Relaxed structures from a DFT study of F on C's site next to P on Si's site in SiC (P63mc); 4H polytype

They can include metastable forms, forms that only their symmetry keeps from distorting, and reference structures, such as a clean host or a free molecule. Many lattices were held, and may come from another functional. Learned potentials proposed many of the starting structures, and made any amorphous part.

A supercell with the defect (47 C, 1 F, 1 P and 47 Si atoms), relaxed in r2SCAN:
96
Lattice="9.2337 5.3311 0 -9.2337 5.3311 0 0 5.3311 10.0772" pbc="T T T"
Si 1.529 2.66 0
Si 0.066 5.419 -0.001
Si 4.658 7.971 0.003
Si 6.338 5.16 0.054
Si -0.176 10.533 0.069
Si -1.485 3.066 0.15
C 1.535 2.673 1.888
C -6.168 5.339 1.882
C 3.089 5.339 1.884
C 6.15 5.331 1.942
C -3.088 5.355 1.889
C 0.011 5.365 1.892
C -4.624 8.008 1.888
C -1.54 8.011 1.885
C 1.544 8.015 1.887
C 4.62 7.998 1.885
C -0.01 10.672 1.936
C -1.543 2.746 1.957
Si 0.003 1.794 2.533
Si -4.63 4.447 2.5
Si 1.548 4.454 2.507
Si 4.616 4.453 2.534
Si -6.157 7.112 2.519
Si -3.084 7.131 2.515
Si 0.006 7.134 2.519
Si 3.078 7.113 2.517
Si 6.152 7.116 2.525
Si -1.545 9.783 2.549
Si 1.536 9.787 2.53
Si -1.538 4.506 2.558
C 1.542 4.439 4.395
C -1.539 4.457 4.419
C -6.154 7.103 4.414
C -3.082 7.112 4.406
C 0.003 7.114 4.409
C 3.072 7.103 4.412
C 6.157 7.106 4.417
C -4.626 9.768 4.432
C -1.54 9.766 4.438
C 1.541 9.771 4.427
C 4.602 9.762 4.382
C -0.001 12.441 4.419
Si -3.098 5.325 4.983
Si 0.005 5.334 5.006
Si 3.068 5.328 5.041
Si -7.692 7.998 5.03
Si -4.618 7.994 5.045
Si -1.538 7.987 5.035
Si 1.537 7.996 5.045
Si 4.611 7.992 5.025
Si 7.693 8.001 5.031
Si -3.082 10.657 5.044
Si -0.001 10.661 5.042
Si 3.082 10.659 5.037
C 6.145 10.629 6.833
C -0.026 5.317 6.872
C -1.538 7.938 6.922
C -4.607 7.984 6.939
C 1.53 7.987 6.94
C 4.608 7.983 6.909
C -3.078 10.647 6.935
C -6.184 10.655 6.931
C -0.001 10.655 6.929
C 3.098 10.654 6.931
C -1.541 13.318 6.915
C 1.542 13.324 6.913
P -1.588 6.132 7.459
Si 6.148 8.856 7.541
Si -0.004 14.199 7.546
Si 1.498 6.209 7.579
Si -6.154 8.877 7.559
Si -3.068 8.868 7.565
Si 0 8.885 7.57
Si 3.078 8.874 7.559
Si -4.636 11.54 7.555
Si -1.539 11.547 7.558
Si 1.556 11.549 7.556
Si 4.651 11.536 7.568
C 6.13 8.788 9.422
C 1.616 11.577 9.45
C 0.019 14.155 9.427
C 1.427 6.186 9.467
C -6.126 8.876 9.451
C -3.062 8.917 9.465
C 3.079 8.874 9.451
C 0.063 9.017 9.463
C -4.661 11.542 9.451
C -1.53 11.548 9.454
C 4.764 11.518 9.46
F -1.102 6.886 9.823
Si -6.21 10.652 10.069
Si -3.102 10.705 10.075
Si 3.153 10.654 10.073
Si -4.636 13.309 10.072
Si -1.538 13.315 10.063
Si 1.575 13.337 10.07

A supercell with the defect (47 C, 1 F, 1 P and 47 Si atoms), relaxed in HSE06:
96
Lattice="9.2337 5.3311 0 -9.2337 5.3311 0 0 5.3311 10.0772" pbc="T T T"
Si -4.574 2.642 0.002
Si 1.524 2.658 0
Si 0.068 5.419 -0.001
Si 6.35 5.155 0.057
Si -0.19 10.521 0.067
Si -1.493 3.082 0.155
C 1.536 2.673 1.888
C -6.169 5.34 1.881
C 3.092 5.34 1.883
C 6.155 5.333 1.943
C -3.087 5.358 1.889
C 0.013 5.366 1.892
C -4.623 8.01 1.888
C -1.538 8.012 1.885
C 1.546 8.015 1.887
C 4.621 7.999 1.886
C -0.009 10.672 1.937
C -1.541 2.753 1.963
Si 0.003 1.795 2.531
Si -4.63 4.448 2.499
Si 1.55 4.454 2.505
Si 4.618 4.454 2.535
Si -6.156 7.113 2.518
Si -3.083 7.132 2.516
Si 0.008 7.136 2.519
Si 3.079 7.114 2.517
Si 6.154 7.119 2.526
Si 1.537 9.788 2.531
Si -1.537 4.51 2.561
Si -1.543 9.782 2.552
C 1.546 4.437 4.393
C -1.538 4.458 4.42
C -6.152 7.103 4.414
C -3.08 7.112 4.407
C 0.005 7.114 4.41
C 3.073 7.103 4.413
C 6.158 7.106 4.417
C -4.624 9.769 4.433
C -1.538 9.765 4.441
C 1.543 9.771 4.428
C 4.604 9.762 4.382
C 0 12.44 4.419
Si -3.096 5.325 4.983
Si 0.009 5.333 5.002
Si 3.069 5.328 5.041
Si -7.69 7.996 5.029
Si -4.616 7.994 5.046
Si -1.537 7.985 5.039
Si 1.539 7.996 5.045
Si 4.613 7.992 5.024
Si 7.695 8.001 5.03
Si -3.079 10.657 5.044
Si 0.001 10.66 5.043
Si 3.084 10.658 5.038
C 6.149 10.628 6.833
C -0.021 5.313 6.864
C -1.537 7.931 6.927
C -4.606 7.984 6.941
C 1.531 7.987 6.941
C 4.61 7.983 6.909
C -3.077 10.647 6.936
C -6.184 10.654 6.932
C 0 10.654 6.931
C 3.101 10.653 6.932
C -1.539 13.317 6.915
C 1.545 13.322 6.912
P -1.577 6.123 7.455
Si 6.15 8.857 7.54
Si -0.001 14.197 7.544
Si 1.496 6.207 7.577
Si -6.153 8.875 7.558
Si -3.067 8.869 7.568
Si -0.001 8.882 7.571
Si 3.079 8.873 7.559
Si -4.636 11.54 7.555
Si -1.538 11.547 7.559
Si 1.558 11.548 7.556
Si 4.656 11.534 7.568
C 6.131 8.787 9.421
C 1.621 11.574 9.45
C 0.023 14.147 9.426
C 1.41 6.186 9.466
C -6.127 8.876 9.451
C -3.07 8.933 9.467
C 3.076 8.874 9.451
C 0.059 9.014 9.465
C -4.669 11.546 9.45
C -1.53 11.547 9.455
C 4.777 11.517 9.462
F -1.193 6.9 9.815
Si -6.219 10.653 10.068
Si -3.109 10.713 10.075
Si 3.159 10.654 10.072
Si -4.638 13.31 10.071
Si -1.536 13.313 10.062
Si 1.577 13.334 10.07

A supercell with the defect (47 C, 1 F, 1 P and 47 Si atoms), relaxed in PBEsol:
96
Lattice="9.2337 5.3311 0 -9.2337 5.3311 0 0 5.3311 10.0772" pbc="T T T"
Si -4.578 2.647 0.003
Si 1.523 2.656 0.002
Si 6.327 5.166 0.049
Si -3.114 5.39 0
Si 0.064 5.41 0.001
Si -0.15 10.514 0.062
Si -1.51 3.101 0.167
C 1.54 2.673 1.888
C -6.165 5.343 1.88
C 3.095 5.342 1.881
C 6.162 5.342 1.932
C -3.086 5.362 1.891
C 0.016 5.366 1.892
C -4.619 8.014 1.888
C -1.535 8.014 1.884
C 1.547 8.016 1.887
C 4.622 8.001 1.886
C -0.002 10.675 1.933
C -1.538 2.759 1.974
Si 0.005 1.796 2.531
Si -4.627 4.451 2.499
Si 1.554 4.455 2.503
Si 4.624 4.46 2.53
Si -6.152 7.115 2.519
Si -3.08 7.135 2.517
Si 0.01 7.137 2.519
Si 3.081 7.115 2.518
Si 6.158 7.124 2.527
Si -1.537 9.785 2.546
Si 1.541 9.79 2.53
Si -1.534 4.518 2.564
C 1.549 4.435 4.391
C -1.535 4.461 4.425
C -6.149 7.102 4.413
C -3.078 7.113 4.408
C 0.007 7.114 4.41
C 3.075 7.102 4.412
C 6.161 7.105 4.417
C -4.62 9.769 4.429
C -1.536 9.763 4.438
C 1.546 9.77 4.427
C 4.607 9.762 4.382
C 0.002 12.438 4.418
Si -3.093 5.327 4.986
Si 0.014 5.333 5.001
Si 3.072 5.327 5.039
Si -7.688 7.995 5.027
Si -4.614 7.995 5.045
Si -1.535 7.983 5.043
Si 1.541 7.996 5.045
Si 4.615 7.992 5.023
Si 7.697 8.002 5.029
Si -3.077 10.657 5.043
Si 0.003 10.658 5.043
Si 3.087 10.658 5.038
C 6.156 10.63 6.841
C -0.016 5.311 6.865
C -1.536 7.921 6.935
C -4.605 7.983 6.94
C 1.533 7.985 6.94
C 4.612 7.982 6.907
C -3.075 10.645 6.935
C 0 10.647 6.932
C -6.182 10.652 6.932
C 3.104 10.652 6.932
C -1.537 13.316 6.914
C 1.547 13.317 6.91
P -1.564 6.116 7.461
Si 6.152 8.856 7.538
Si 0.003 14.194 7.542
Si 1.5 6.206 7.573
Si -6.153 8.873 7.557
Si -3.067 8.869 7.571
Si -0.003 8.874 7.573
Si 3.081 8.872 7.558
Si -4.634 11.539 7.554
Si -1.537 11.545 7.56
Si 1.558 11.543 7.555
Si 4.656 11.535 7.568
C 6.134 8.792 9.419
C -6.129 8.875 9.45
C -4.674 11.553 9.45
C 1.618 11.566 9.45
C 0.03 14.141 9.422
C 1.407 6.189 9.464
C -3.086 8.947 9.468
C 3.074 8.874 9.451
C 0.052 8.991 9.465
C -1.531 11.548 9.456
C 4.773 11.519 9.461
F -1.346 6.874 9.836
Si 4.595 7.984 10.073
Si -6.221 10.652 10.069
Si 3.159 10.653 10.072
Si -1.533 13.317 10.063
Si 1.578 13.328 10.072

A supercell with the defect (47 C, 1 F, 1 P and 47 Si atoms), relaxed in RPBE:
96
Lattice="9.2337 5.3311 0 -9.2337 5.3311 0 0 5.3311 10.0772" pbc="T T T"
Si -4.578 2.648 0.002
Si 1.518 2.652 0.002
Si -3.122 5.4 0
Si 0.063 5.407 0
Si 6.352 5.162 0.051
Si -0.177 10.499 0.058
Si -1.523 3.116 0.17
C 1.541 2.673 1.887
C -6.165 5.343 1.88
C 3.098 5.343 1.881
C 6.167 5.343 1.932
C -3.085 5.365 1.892
C 0.018 5.366 1.892
C -4.618 8.016 1.888
C -1.533 8.014 1.885
C 1.55 8.016 1.888
C 4.624 8.002 1.887
C 0 10.674 1.934
C -1.535 2.763 1.978
Si 0.007 1.796 2.53
Si -4.625 4.452 2.5
Si 1.558 4.454 2.502
Si 4.627 4.461 2.53
Si -6.151 7.116 2.519
Si -3.078 7.138 2.518
Si 0.012 7.138 2.52
Si 3.083 7.115 2.518
Si 6.161 7.126 2.528
Si -1.533 9.785 2.549
Si 1.542 9.79 2.531
Si -1.533 4.521 2.567
C 1.554 4.434 4.388
C -1.533 4.462 4.426
C -6.146 7.102 4.413
C -3.077 7.114 4.409
C 0.009 7.115 4.41
C 3.077 7.102 4.412
C 6.163 7.106 4.417
C -4.616 9.771 4.429
C -1.534 9.763 4.441
C 1.549 9.77 4.429
C 4.61 9.763 4.383
C 0.004 12.438 4.418
Si -3.09 5.329 4.987
Si 0.018 5.332 4.996
Si 3.075 5.327 5.039
Si -7.685 7.994 5.026
Si -4.612 7.996 5.046
Si -1.534 7.982 5.045
Si 1.543 7.996 5.045
Si 4.617 7.993 5.023
Si 7.7 8.002 5.029
Si -3.074 10.658 5.044
Si 0.005 10.658 5.044
Si 3.09 10.658 5.039
C 6.158 10.628 6.842
C -0.005 5.303 6.856
C -1.536 7.92 6.938
C -4.603 7.983 6.941
C 1.534 7.984 6.941
C 4.613 7.982 6.907
C -3.074 10.646 6.935
C 0.003 10.647 6.934
C -6.18 10.651 6.932
C 3.107 10.651 6.933
C -1.535 13.315 6.914
C 1.55 13.315 6.909
P -1.55 6.106 7.462
Si 6.153 8.855 7.538
Si 0.007 14.189 7.541
Si 1.501 6.204 7.573
Si -6.151 8.872 7.558
Si -3.067 8.871 7.573
Si -0.003 8.873 7.573
Si 3.081 8.871 7.559
Si -4.634 11.54 7.555
Si -1.536 11.544 7.56
Si 1.561 11.541 7.555
Si 4.66 11.535 7.571
C 6.134 8.791 9.418
C -6.131 8.874 9.45
C -4.683 11.559 9.45
C 1.62 11.561 9.45
C 0.034 14.13 9.419
C 1.391 6.186 9.464
C 3.07 8.874 9.451
C -3.097 8.966 9.468
C 0.045 8.983 9.466
C -1.532 11.546 9.456
C 4.783 11.517 9.463
F -1.46 6.89 9.829
Si 4.592 7.987 10.073
Si -6.229 10.652 10.069
Si 3.164 10.652 10.07
Si -1.532 13.316 10.063
Si 1.579 13.323 10.072
